Relaxed crystal structures

TlAsS2 (P21/c), relaxed in r2SCAN:
{"group": "P2_1/a", "cell": {"a": 12.595, "b": 11.483, "c": 6.208, "beta": 104.83}, "sites": [["Tl", "4e", 0.0545, 0.3172, 0.1604], ["Tl", "4e", 0.1055, 0.0574, 0.7336], ["As", "4e", 0.1981, 0.8356, 0.2279], ["As", "4e", 0.1393, 0.5899, 0.5334], ["S", "4e", 0.1249, 0.314, 0.7188], ["S", "4e", 0.1498, 0.5582, 0.1897], ["S", "4e", 0.1716, 0.7876, 0.5745], ["S", "4e", 0.1836, 0.0363, 0.2717]]}

TlInS2 (C2/c), relaxed in r2SCAN:
{"group": "C2/c", "cell": {"a": 11.043, "b": 11.035, "c": 15.31, "beta": 102.6}, "sites": [["Tl", "8f", 0.4445, 0.2108, 0.1182], ["Tl", "8f", 0.2037, 0.0408, 0.6221], ["In", "8f", 0.4025, 0.1783, 0.8432], ["In", "8f", 0.1522, 0.0751, 0.351], ["S", "4e", 0, 0.9432, 0.25], ["S", "4e", 0, 0.4582, 0.25], ["S", "8f", 0.207, 0.43, 0.056], ["S", "8f", 0.2612, 0.2036, 0.261], ["S", "8f", 0.4571, 0.3116, 0.5517]]}

HgSeS2 (C2/c), relaxed in r2SCAN:
{"group": "C2/c", "cell": {"a": 7.677, "b": 4.129, "c": 13.788, "beta": 110.11}, "sites": [["Hg", "4a", 0, 0, 0], ["Se", "4e", 0, 0.7015, 0.25], ["S", "8f", 0.1612, 1.0231, 0.3793]]}
